Relaxed point defects in Hf9N8C2 (P-1)

Each is one defect in a periodic cell, named by the atoms that it adds and removes. Nearby atoms may have rearranged, and its site needn't be the most stable one. Unless it was free, the lattice is the bulk crystal's, which may come from another functional.

One interstitial He atom (C6HeHf27N24), relaxed in r2SCAN with the lattice free:
58
Lattice="0.0047 5.0441 -6.8698 7.4065 6.1512 0.0016 1.8106 -7.2585 -6.8652" pbc="T T T"
C 7.326 2.785 -13.007
Hf 5.456 1.773 -12.399
N 3.666 0.572 -11.66
N 2.804 -2.512 -11.514
Hf 1.83 -0.591 -11.092
Hf 8.279 2.55 -11.031
N 0.933 1.405 -10.294
N 6.477 1.408 -10.298
N 7.408 4.482 -10.295
Hf 4.678 0.266 -9.562
Hf 6.538 6.414 -9.558
Hf 3.716 -2.751 -9.498
Hf 5.581 3.404 -9.499
N 2.74 -0.825 -9.081
N 4.607 5.325 -9.077
N 1.881 -3.906 -8.93
N 3.745 2.242 -8.931
Hf 6.497 -1.938 -8.172
Hf 1.955 1.041 -8.192
Hf 7.506 1.042 -8.191
Hf 2.815 4.212 -8.173
Hf 8.346 4.208 -8.168
N 4.698 -3.191 -7.594
C 5.649 0.041 -7.592
N 1.02 2.967 -7.595
N 6.558 2.968 -7.592
C 7.491 6.179 -7.583
Hf 2.767 -4.196 -6.858
He 3.704 -1.116 -6.86
Hf 4.639 1.965 -6.864
Hf 6.503 8.111 -6.862
C 1.757 -2.272 -6.129
N 2.708 0.96 -6.127
N 8.254 0.952 -6.128
C 3.648 3.892 -6.14
N 4.58 7.105 -6.131
Hf 6.467 -0.287 -5.551
Hf 2.785 5.86 -5.553
Hf 0.909 -0.293 -5.549
Hf 1.773 2.882 -5.536
Hf 7.307 2.879 -5.528
N 5.525 1.675 -4.791
N 7.395 7.83 -4.792
N 4.666 -1.406 -4.64
N 6.529 4.746 -4.645
Hf 2.728 -2.497 -4.16
Hf 3.69 0.52 -4.223
Hf 4.599 3.658 -4.164
Hf 5.558 6.67 -4.229
N 1.863 -0.563 -3.427
N 2.798 2.514 -3.428
N 3.732 5.59 -3.429
Hf 0.996 1.369 -2.692
Hf 7.444 4.509 -2.626
N 6.473 6.433 -2.209
N 5.607 3.349 -2.062
Hf 3.822 2.145 -1.32
C 1.948 1.135 -0.716
